Relaxed structures: amorphous Be0.8Zr0.2O1.2 on 4H-SiC

The learned potential PET-MAD made the insulator by melting and quenching. DFT then relaxed each cell, the stacks only partly.

A periodic stack with two interfaces, and hydrogen caps where the channel is cut (Be44C120H24O78Si120Zr11), relaxed in r2SCAN:
397
Lattice="9.2284 5.328 0 -9.2284 5.328 0 0 0 43.3692" pbc="T T T"
Si -1.537 2.667 0.008
Si 4.621 7.97 0.008
Si -3.088 5.325 0.074
Si 3.055 5.344 0.072
Si 6.126 5.364 0.061
Si -1.53 7.947 0.104
C 0.023 1.785 0.593
C 3.105 1.798 0.58
C -7.67 4.448 0.559
C -4.625 4.424 0.602
C 1.501 4.449 0.559
C 4.601 4.432 0.625
C 7.684 4.44 0.58
C 0.014 7.077 0.64
C -3.072 1.792 0.666
C -1.56 4.44 0.659
C -3.08 7.095 0.699
C 3.083 7.117 0.665
Si -3.076 1.782 2.53
Si 0.009 1.778 2.486
Si 3.08 1.781 2.484
Si -7.682 4.444 2.487
Si -4.617 4.433 2.512
Si -1.539 4.442 2.527
Si 1.523 4.441 2.487
Si 4.609 4.431 2.518
Si 7.689 4.443 2.505
Si -3.081 7.1 2.546
Si 0.006 7.089 2.519
Si 3.079 7.109 2.53
C -1.538 0.888 3.142
C 1.538 0.888 3.142
C -6.152 3.552 3.142
C -3.076 3.552 3.142
C 0 3.552 3.142
C 3.076 3.552 3.142
C 6.152 3.552 3.142
C -4.614 6.216 3.142
C -1.538 6.216 3.142
C 1.538 6.216 3.142
C 4.614 6.216 3.142
C 0 8.88 3.142
Si -1.538 0.888 5.036
Si 1.538 0.888 5.036
Si -6.152 3.552 5.036
Si -3.076 3.552 5.036
Si 0 3.552 5.036
Si 3.076 3.552 5.036
Si 6.152 3.552 5.036
Si -4.614 6.216 5.036
Si -1.538 6.216 5.036
Si 1.538 6.216 5.036
Si 4.614 6.216 5.036
Si 0 8.88 5.036
C -3.076 1.776 5.666
C 0 1.776 5.666
C 3.076 1.776 5.666
C -7.69 4.44 5.666
C -4.614 4.44 5.666
C -1.538 4.44 5.666
C 1.538 4.44 5.666
C 4.614 4.44 5.666
C 7.69 4.44 5.666
C -3.076 7.104 5.666
C 0 7.104 5.666
C 3.076 7.104 5.666
Si -3.076 1.776 7.554
Si 0 1.776 7.554
Si 3.076 1.776 7.554
Si -7.69 4.44 7.554
Si -4.614 4.44 7.554
Si -1.538 4.44 7.554
Si 1.538 4.44 7.554
Si 4.614 4.44 7.554
Si 7.69 4.44 7.554
Si -3.076 7.104 7.554
Si 0 7.104 7.554
Si 3.076 7.104 7.554
C 0 0 8.178
C -4.614 2.664 8.178
C -1.538 2.664 8.178
C 1.538 2.664 8.178
C 4.614 2.664 8.178
C -6.152 5.328 8.178
C -3.076 5.328 8.178
C 0 5.328 8.178
C 3.076 5.328 8.178
C 6.152 5.328 8.178
C -1.538 7.992 8.178
C 1.538 7.992 8.178
Si 0 0 10.071
Si -4.614 2.664 10.071
Si -1.538 2.664 10.071
Si 1.538 2.664 10.071
Si 4.614 2.664 10.071
Si -6.152 5.328 10.071
Si -3.076 5.328 10.071
Si 0 5.328 10.071
Si 3.076 5.328 10.071
Si 6.152 5.328 10.071
Si -1.538 7.992 10.071
Si 1.538 7.992 10.071
C -3.076 1.776 10.702
C 0 1.776 10.702
C 3.076 1.776 10.702
C -7.69 4.44 10.702
C -4.614 4.44 10.702
C -1.538 4.44 10.702
C 1.538 4.44 10.702
C 4.614 4.44 10.702
C 7.69 4.44 10.702
C -3.076 7.104 10.702
C 0 7.104 10.702
C 3.076 7.104 10.702
H -3.076 1.776 11.772
H 0 1.776 11.772
H 3.076 1.776 11.772
H -7.69 4.44 11.772
H -4.614 4.44 11.772
H -1.538 4.44 11.772
H 1.538 4.44 11.772
H 4.614 4.44 11.772
H 7.69 4.44 11.772
H -3.076 7.104 11.772
H 0 7.104 11.772
H 3.076 7.104 11.772
H -3.076 1.776 15.632
H 0 1.776 15.632
H 3.076 1.776 15.632
H -7.69 4.44 15.632
H -4.614 4.44 15.632
H -1.538 4.44 15.632
H 1.538 4.44 15.632
H 4.614 4.44 15.632
H 7.69 4.44 15.632
H -3.076 7.104 15.632
H 0 7.104 15.632
H 3.076 7.104 15.632
C -3.076 1.776 16.702
C 0 1.776 16.702
C 3.076 1.776 16.702
C -7.69 4.44 16.702
C -4.614 4.44 16.702
C -1.538 4.44 16.702
C 1.538 4.44 16.702
C 4.614 4.44 16.702
C 7.69 4.44 16.702
C -3.076 7.104 16.702
C 0 7.104 16.702
C 3.076 7.104 16.702
Si 0 0 17.333
Si -4.614 2.664 17.333
Si -1.538 2.664 17.333
Si 1.538 2.664 17.333
Si 4.614 2.664 17.333
Si -6.152 5.328 17.333
Si -3.076 5.328 17.333
Si 0 5.328 17.333
Si 3.076 5.328 17.333
Si 6.152 5.328 17.333
Si -1.538 7.992 17.333
Si 1.538 7.992 17.333
C 0 0 19.227
C -4.614 2.664 19.227
C -1.538 2.664 19.227
C 1.538 2.664 19.227
C 4.614 2.664 19.227
C -6.152 5.328 19.227
C -3.076 5.328 19.227
C 0 5.328 19.227
C 3.076 5.328 19.227
C 6.152 5.328 19.227
C -1.538 7.992 19.227
C 1.538 7.992 19.227
Si -3.076 1.776 19.85
Si 0 1.776 19.85
Si 3.076 1.776 19.85
Si -7.69 4.44 19.85
Si -4.614 4.44 19.85
Si -1.538 4.44 19.85
Si 1.538 4.44 19.85
Si 4.614 4.44 19.85
Si 7.69 4.44 19.85
Si -3.076 7.104 19.85
Si 0 7.104 19.85
Si 3.076 7.104 19.85
C -3.076 1.776 21.738
C 0 1.776 21.738
C 3.076 1.776 21.738
C -7.69 4.44 21.738
C -4.614 4.44 21.738
C -1.538 4.44 21.738
C 1.538 4.44 21.738
C 4.614 4.44 21.738
C 7.69 4.44 21.738
C -3.076 7.104 21.738
C 0 7.104 21.738
C 3.076 7.104 21.738
Si -1.538 0.888 22.369
Si 1.538 0.888 22.369
Si -6.152 3.552 22.369
Si -3.076 3.552 22.369
Si 0 3.552 22.369
Si 3.076 3.552 22.369
Si 6.152 3.552 22.369
Si -4.614 6.216 22.369
Si -1.538 6.216 22.369
Si 1.538 6.216 22.369
Si 4.614 6.216 22.369
Si 0 8.88 22.369
C -1.538 0.888 24.262
C 1.538 0.888 24.262
C -6.152 3.552 24.262
C -3.076 3.552 24.262
C 0 3.552 24.262
C 3.076 3.552 24.262
C 6.152 3.552 24.262
C -4.614 6.216 24.262
C -1.538 6.216 24.262
C 1.538 6.216 24.262
C 4.614 6.216 24.262
C 0 8.88 24.262
Si -0.001 1.76 24.891
Si 3.074 1.78 24.854
Si -7.689 4.442 24.895
Si -4.622 4.439 24.871
Si -1.534 4.436 24.917
Si 1.533 4.443 24.886
Si 4.609 4.439 24.87
Si -3.088 7.108 24.884
Si 0.011 7.112 24.93
Si 3.087 7.101 24.883
Si 6.157 7.098 24.904
Si -1.538 9.761 24.917
C 3.057 1.796 26.708
C -4.639 4.441 26.744
C 4.591 4.443 26.729
C 0.002 1.725 26.773
C 1.515 4.445 26.77
C -7.673 4.452 26.781
C -3.12 7.104 26.773
C 3.125 7.095 26.757
C 6.174 7.084 26.82
C -1.55 9.739 26.831
C -1.543 4.431 26.856
C 0.037 7.134 26.877
Si 1.515 2.658 27.311
Si -3.129 5.324 27.344
Si -1.502 2.607 27.428
Si -4.574 2.679 27.388
Si 4.545 2.697 27.374
Si 3.062 5.324 27.378
Si 6.119 5.282 27.41
Si -6.16 5.378 27.357
Si -1.578 7.955 27.432
Si 1.666 8.041 27.43
Si 0.013 5.34 27.481
Si 0.008 10.587 27.498
O 1.511 2.591 28.983
O 4.227 2.848 29.021
O -4.439 2.888 29.03
O 5.865 5.086 29.007
O 3.067 5.29 29.025
O -3.307 5.375 29.007
O -6.138 5.694 28.968
O -1.851 7.684 29.045
O 2.138 8.103 29.017
O -1.266 2.445 29.065
O 0.114 5.376 29.122
O 0.046 10.426 29.099
Be 2.91 1.999 29.559
Be 4.365 4.46 29.594
Be 0.155 2.584 29.727
Be -2.614 6.522 29.718
Be -3.759 4.093 29.92
Be 3.504 8.208 29.989
Zr 1.479 6.46 30.348
Be 6.335 5.064 30.533
Be -6.002 5.457 30.483
Be 0.067 9.665 30.46
Be -1.909 2.37 30.623
Be -1.324 7.95 30.589
O 0.225 8.019 30.689
O -2.562 3.778 30.85
O -5.178 4.25 30.954
O 4.747 4.678 31.095
O -6.48 6.806 31.065
O 3.297 7.102 31.088
O -1.758 9.39 31.052
O -0.127 2.739 31.24
O -2.182 6.588 31.198
O 6.631 6.479 31.302
O -8.723 5.159 31.764
Zr -1.028 4.739 31.859
O 0.802 5.4 31.854
Zr 4.747 6.247 32.298
Zr 1.26 1.562 32.501
Be -4.589 4.119 32.455
Be -2.963 6.657 32.664
Zr 7.976 4.699 32.954
O -3.961 5.362 33.087
O -1.787 3.644 33.372
O -3.796 7.702 33.402
O -4.545 2.918 33.467
O 6.029 4.968 33.53
O -1.695 6.046 33.596
O 3.343 6.165 33.797
O -6.401 6.76 33.848
O -0.338 0.894 33.912
Be 5.191 3.734 33.931
O 0.922 3.09 33.992
Be -2.689 4.83 34
Be -4.786 6.55 33.993
O -0.613 8.455 33.992
Be -0.909 7.008 34.438
Be 3.38 7.622 34.384
O 2.111 8.382 34.748
Zr -0.955 2.602 34.841
O 3.993 3.934 34.896
Be 3.085 5.202 34.895
Be -3.752 2.946 34.955
Be 0.572 8.352 35.091
O -2.675 1.724 35.3
Zr 2.386 2.822 35.357
O -3.052 4.334 35.455
O -4.667 6.384 35.631
O 1.925 4.879 35.834
O -0.137 6.816 35.782
O 4.309 7.504 35.889
Be 2.13 9.266 35.996
Be 5.445 6.406 36.107
Be -3.408 5.675 36.197
O 0.64 9.449 36.231
Be 0.744 5.647 36.419
Be -5.762 5.834 36.54
O -0.388 3.178 36.647
O 2.269 1.442 36.846
O -5.888 4.345 36.871
Be -0.488 10.009 37.021
Be -5.015 3.103 37.14
O 5.518 5.481 37.282
O -1.701 9.052 37.296
O -2.74 6.314 37.424
Be 6.023 4.044 37.649
O -0.165 0.673 37.85
Be 1.35 1.087 38.014
O 0.464 5.71 37.958
Zr -0.962 7.212 37.994
O -4.095 2.672 38.348
Zr -1.348 2.748 38.386
O 5.081 3.114 38.501
Be 5.45 6.389 38.579
Be -3.6 6.904 38.749
Be 1.697 5.339 38.922
O 0.343 8.652 39.134
O 2.463 3.985 39.241
Be 4.018 4.088 39.19
O 7.012 6.475 39.381
O 1.74 1.03 39.501
O -2.203 4.105 39.622
O -4.619 5.928 39.634
O 2.117 6.668 39.599
Be 1.801 8.214 39.648
O 0.04 3.052 39.693
O -6.242 3.918 39.684
O 4.727 5.515 39.722
O -2.163 6.947 39.726
Zr 8.868 5.12 39.825
Be -6.316 5.475 40.046
Be 1.6 2.808 40.114
Zr -4.204 3.869 40.131
O 7.136 4.16 40.148
Be 6.257 5.381 40.337
Be -0.949 3.77 40.818
Be -2.481 8.165 40.762
Be 2.12 6.557 41.099
Be 4.472 6.085 41.211
Be -1.697 6.184 41.154
Be -4.493 6.385 41.2
O -0.43 5.232 41.614
O 1.706 2.753 41.663
O -9.175 5.323 41.712
O -5.812 5.511 41.684
O 1.553 7.804 41.748
O 4.617 7.838 41.673
O -4.264 7.88 41.669
O -1.586 2.768 41.787
O -3.155 5.441 41.751
O 5.848 5.548 41.835
O 3.1 5.564 41.797
O -1.55 7.639 41.879
Si 1.571 2.674 43.247
Si 0.012 0.017 43.34
Si -0.077 5.304 43.305
Si -6.124 5.363 43.321
Si -4.554 7.999 43.329
Si 1.538 7.977 43.364

A periodic stack with two interfaces, and hydrogen caps where the channel is cut (Be44C120H24O78Si120Zr11), relaxed in r2SCAN:
397
Lattice="9.2284 5.328 0 -9.2284 5.328 0 0 0 44.062" pbc="T T T"
Si 4.593 2.676 0.012
Si 0.01 5.331 0.03
Si 3.135 5.322 -0.001
Si 1.531 7.978 0.095
C 1.563 4.404 0.54
C -3.09 1.791 0.598
C -0.019 1.753 0.605
C -4.617 4.434 0.571
C -1.527 4.449 0.639
C 7.675 4.443 0.612
C -6.16 7.075 0.593
C -3.1 7.098 0.605
C -0.031 7.112 0.625
C 4.635 4.436 0.652
C 3.072 7.082 0.665
C 1.517 9.751 0.67
Si -3.08 1.779 2.501
Si -0.003 1.771 2.501
Si -4.614 4.438 2.495
Si -1.536 4.442 2.518
Si 1.546 4.427 2.487
Si 4.62 4.44 2.524
Si 7.688 4.442 2.51
Si -6.154 7.096 2.5
Si -3.081 7.103 2.507
Si -0.01 7.108 2.521
Si 3.08 7.096 2.533
Si 1.533 9.767 2.534
C -1.538 0.888 3.142
C 1.538 0.888 3.142
C -6.152 3.552 3.142
C -3.076 3.552 3.142
C 0 3.552 3.142
C 3.076 3.552 3.142
C 6.152 3.552 3.142
C -4.614 6.216 3.142
C -1.538 6.216 3.142
C 1.538 6.216 3.142
C 4.614 6.216 3.142
C 0 8.88 3.142
Si -1.538 0.888 5.036
Si 1.538 0.888 5.036
Si -6.152 3.552 5.036
Si -3.076 3.552 5.036
Si 0 3.552 5.036
Si 3.076 3.552 5.036
Si 6.152 3.552 5.036
Si -4.614 6.216 5.036
Si -1.538 6.216 5.036
Si 1.538 6.216 5.036
Si 4.614 6.216 5.036
Si 0 8.88 5.036
C -3.076 1.776 5.666
C 0 1.776 5.666
C 3.076 1.776 5.666
C -7.69 4.44 5.666
C -4.614 4.44 5.666
C -1.538 4.44 5.666
C 1.538 4.44 5.666
C 4.614 4.44 5.666
C 7.69 4.44 5.666
C -3.076 7.104 5.666
C 0 7.104 5.666
C 3.076 7.104 5.666
Si -3.076 1.776 7.554
Si 0 1.776 7.554
Si 3.076 1.776 7.554
Si -7.69 4.44 7.554
Si -4.614 4.44 7.554
Si -1.538 4.44 7.554
Si 1.538 4.44 7.554
Si 4.614 4.44 7.554
Si 7.69 4.44 7.554
Si -3.076 7.104 7.554
Si 0 7.104 7.554
Si 3.076 7.104 7.554
C 0 0 8.178
C -4.614 2.664 8.178
C -1.538 2.664 8.178
C 1.538 2.664 8.178
C 4.614 2.664 8.178
C -6.152 5.328 8.178
C -3.076 5.328 8.178
C 0 5.328 8.178
C 3.076 5.328 8.178
C 6.152 5.328 8.178
C -1.538 7.992 8.178
C 1.538 7.992 8.178
Si 0 0 10.071
Si -4.614 2.664 10.071
Si -1.538 2.664 10.071
Si 1.538 2.664 10.071
Si 4.614 2.664 10.071
Si -6.152 5.328 10.071
Si -3.076 5.328 10.071
Si 0 5.328 10.071
Si 3.076 5.328 10.071
Si 6.152 5.328 10.071
Si -1.538 7.992 10.071
Si 1.538 7.992 10.071
C -3.076 1.776 10.702
C 0 1.776 10.702
C 3.076 1.776 10.702
C -7.69 4.44 10.702
C -4.614 4.44 10.702
C -1.538 4.44 10.702
C 1.538 4.44 10.702
C 4.614 4.44 10.702
C 7.69 4.44 10.702
C -3.076 7.104 10.702
C 0 7.104 10.702
C 3.076 7.104 10.702
H -3.076 1.776 11.772
H 0 1.776 11.772
H 3.076 1.776 11.772
H -7.69 4.44 11.772
H -4.614 4.44 11.772
H -1.538 4.44 11.772
H 1.538 4.44 11.772
H 4.614 4.44 11.772
H 7.69 4.44 11.772
H -3.076 7.104 11.772
H 0 7.104 11.772
H 3.076 7.104 11.772
H -3.076 1.776 15.632
H 0 1.776 15.632
H 3.076 1.776 15.632
H -7.69 4.44 15.632
H -4.614 4.44 15.632
H -1.538 4.44 15.632
H 1.538 4.44 15.632
H 4.614 4.44 15.632
H 7.69 4.44 15.632
H -3.076 7.104 15.632
H 0 7.104 15.632
H 3.076 7.104 15.632
C -3.076 1.776 16.702
C 0 1.776 16.702
C 3.076 1.776 16.702
C -7.69 4.44 16.702
C -4.614 4.44 16.702
C -1.538 4.44 16.702
C 1.538 4.44 16.702
C 4.614 4.44 16.702
C 7.69 4.44 16.702
C -3.076 7.104 16.702
C 0 7.104 16.702
C 3.076 7.104 16.702
Si 0 0 17.333
Si -4.614 2.664 17.333
Si -1.538 2.664 17.333
Si 1.538 2.664 17.333
Si 4.614 2.664 17.333
Si -6.152 5.328 17.333
Si -3.076 5.328 17.333
Si 0 5.328 17.333
Si 3.076 5.328 17.333
Si 6.152 5.328 17.333
Si -1.538 7.992 17.333
Si 1.538 7.992 17.333
C 0 0 19.227
C -4.614 2.664 19.227
C -1.538 2.664 19.227
C 1.538 2.664 19.227
C 4.614 2.664 19.227
C -6.152 5.328 19.227
C -3.076 5.328 19.227
C 0 5.328 19.227
C 3.076 5.328 19.227
C 6.152 5.328 19.227
C -1.538 7.992 19.227
C 1.538 7.992 19.227
Si -3.076 1.776 19.85
Si 0 1.776 19.85
Si 3.076 1.776 19.85
Si -7.69 4.44 19.85
Si -4.614 4.44 19.85
Si -1.538 4.44 19.85
Si 1.538 4.44 19.85
Si 4.614 4.44 19.85
Si 7.69 4.44 19.85
Si -3.076 7.104 19.85
Si 0 7.104 19.85
Si 3.076 7.104 19.85
C -3.076 1.776 21.738
C 0 1.776 21.738
C 3.076 1.776 21.738
C -7.69 4.44 21.738
C -4.614 4.44 21.738
C -1.538 4.44 21.738
C 1.538 4.44 21.738
C 4.614 4.44 21.738
C 7.69 4.44 21.738
C -3.076 7.104 21.738
C 0 7.104 21.738
C 3.076 7.104 21.738
Si -1.538 0.888 22.369
Si 1.538 0.888 22.369
Si -6.152 3.552 22.369
Si -3.076 3.552 22.369
Si 0 3.552 22.369
Si 3.076 3.552 22.369
Si 6.152 3.552 22.369
Si -4.614 6.216 22.369
Si -1.538 6.216 22.369
Si 1.538 6.216 22.369
Si 4.614 6.216 22.369
Si 0 8.88 22.369
C -1.538 0.888 24.262
C 1.538 0.888 24.262
C -6.152 3.552 24.262
C -3.076 3.552 24.262
C 0 3.552 24.262
C 3.076 3.552 24.262
C 6.152 3.552 24.262
C -4.614 6.216 24.262
C -1.538 6.216 24.262
C 1.538 6.216 24.262
C 4.614 6.216 24.262
C 0 8.88 24.262
Si 0.004 1.782 24.914
Si 3.081 1.785 24.908
Si -7.681 4.446 24.927
Si -4.621 4.438 24.887
Si -1.539 4.43 24.882
Si 1.546 4.433 24.868
Si 4.618 4.446 24.915
Si 7.695 4.446 24.901
Si -3.076 7.108 24.863
Si 0.001 7.104 24.878
Si 3.074 7.098 24.891
Si 6.143 7.096 24.924
C 1.561 4.426 26.717
C -3.062 7.115 26.72
C 0.014 1.804 26.818
C 3.1 1.815 26.815
C -4.616 4.443 26.754
C -1.536 4.426 26.784
C 4.633 4.462 26.831
C 7.718 4.456 26.796
C -0.003 7.099 26.777
C 3.061 7.09 26.752
C 6.125 7.092 26.849
C -7.663 4.462 26.873
Si -3.078 5.331 27.308
Si 0.036 5.287 27.293
Si -1.54 7.999 27.344
Si -1.564 2.654 27.436
Si 1.562 2.704 27.444
Si 4.668 2.698 27.41
Si 3.06 5.331 27.448
Si 1.547 7.972 27.396
Si 4.551 8 27.444
Si 0.018 0.04 27.473
Si 6.177 5.305 27.48
Si -6.097 5.38 27.454
O 0.199 5.219 28.935
O -3.203 5.45 28.923
O 2.878 5.241 29.038
O -1.58 7.991 29.022
O 4.257 8.079 29.026
O -0.044 0.22 29.104
O -1.694 2.543 29.075
O 1.608 2.889 29.116
O -5.882 5.653 29.079
O 1.505 7.878 29.052
O -4.28 7.952 29.064
O 6.352 5.089 29.161
Be -4.495 6.424 29.51
Be 1.642 4.566 29.678
Be 2.909 8.294 29.727
Be -2.969 8.776 29.811
Zr -0.249 6.816 30.094
Zr -1.508 1.013 30.302
Be 1.433 1.957 30.347
Be -3.006 5.26 30.403
Be -5.949 5.324 30.758
O -6.302 3.821 31.011
O -4.297 5.929 31.023
O -1.707 5.724 31.078
O 0.114 2.247 31.226
O 1.218 4.893 31.228
O -7.002 6.396 31.39
O -2.687 8.617 31.383
O 0.631 7.532 31.646
O -0.392 10.284 31.847
Be 0.41 3.722 31.953
Be 3.721 8.296 31.99
Be 0.57 0.905 32.096
Be 1.756 6.228 32.145
O 6.594 6.623 32.093
O 3.282 6.814 32.222
Be 0.498 8.979 32.263
Zr -2.738 6.787 32.565
O -4.22 3.509 32.687
Be -6.682 6.618 33.041
Be -3.451 2.256 33.063
Zr 6.742 4.73 33.117
O 4.674 4.603 33.24
Be 4.16 6.048 33.231
O 0.157 3.721 33.466
O 0.973 1.15 33.56
O 1.402 6.092 33.696
O 1.026 8.95 33.71
Be -4.593 4.536 33.842
O -6.141 5.248 33.837
O -1.18 6.13 33.824
O 3.333 2.407 33.864
O -3.881 5.952 33.858
O -2.341 8.256 34.004
Be 0.045 5.203 34.084
Be 3.737 3.827 34.22
Be 0.484 2.442 34.297
Be -7.701 5.039 34.287
O 5.045 6.856 34.284
Be 1.502 7.613 34.266
Be -5.205 6.472 34.519
Be -1.337 7.344 34.732
O 7.625 5.321 34.818
Be 2.016 5.704 35.165
O -4.247 3.941 35.402
O 3.212 4.692 35.464
O 2.337 7.267 35.547
O 0.54 2.48 35.831
O -8.01 5.235 35.842
O 0.498 5.229 35.759
O -0.576 7.726 36.022
O -5.194 6.231 36.088
Zr 4.236 7.596 36.051
Be 0.863 3.844 36.365
Zr -0.881 9.84 36.445
Be -6.623 5.3 36.516
Be -4.484 4.904 36.639
Be 0.04 6.45 36.697
Be 0.895 1.261 36.774
Be 3.383 4.385 37.07
Be -5.561 7.298 37.162
O -6.08 4.039 37.264
O 1.838 3.881 37.531
O 4.389 3.22 37.602
O 6.833 4.236 37.577
O -6.829 6.506 37.72
O -0.141 0.668 37.8
O 5.301 7.531 37.842
O -3.949 4.894 38.112
O 3.47 5.71 38.122
O 0.202 6.223 38.197
Be 5.717 3.589 38.335
Be -3.401 3.538 38.508
Be 4.599 6.506 38.783
Zr 1.764 4.97 39.132
Zr -6.019 5.154 39.063
Be 0 0.949 39.293
Be -0.394 6.913 39.473
O -2.554 3.26 39.782
O -0.186 8.585 39.892
Be -2.651 1.724 40.038
O -3.091 8.738 39.966
O -1.377 0.838 40.081
O 0.338 3.66 40.147
O 1.341 1.013 40.216
O -4.855 6.237 40.205
O -1.618 6.184 40.196
O 5.138 6.435 40.223
Be 1.289 8.188 40.163
O 2.624 8.923 40.274
O 2.785 3.663 40.437
O 1.23 6.626 40.372
Be 1.531 2.68 40.742
Zr -1.331 4.279 41.028
Zr -3.329 6.991 41.045
Zr -1.549 9.707 40.963
Be 3.609 3.888 41.674
Be 4.783 6.346 41.747
Be -7.818 5.965 41.782
Be 2.982 8.809 41.833
Be 1.062 6.542 41.867
O 1.53 2.256 42.368
O 4.54 2.805 42.412
O -1.515 2.861 42.439
O -6.44 5.056 42.422
O 3.41 5.322 42.396
O -2.929 5.384 42.398
O 0.104 5.463 42.445
O 6.109 5.455 42.394
O 4.353 7.894 42.393
O -1.749 8.136 42.402
O 0.049 10.544 42.395
O 1.633 7.869 42.502
Si 1.518 2.585 43.99
Si -1.541 2.681 44.049
Si -3.057 5.321 44.041
Si 6.153 5.345 44.043
Si -1.585 8.009 44.044
Si 4.581 7.98 44.044
Si -6.19 5.283 44.05
Si -0.014 10.621 44.054
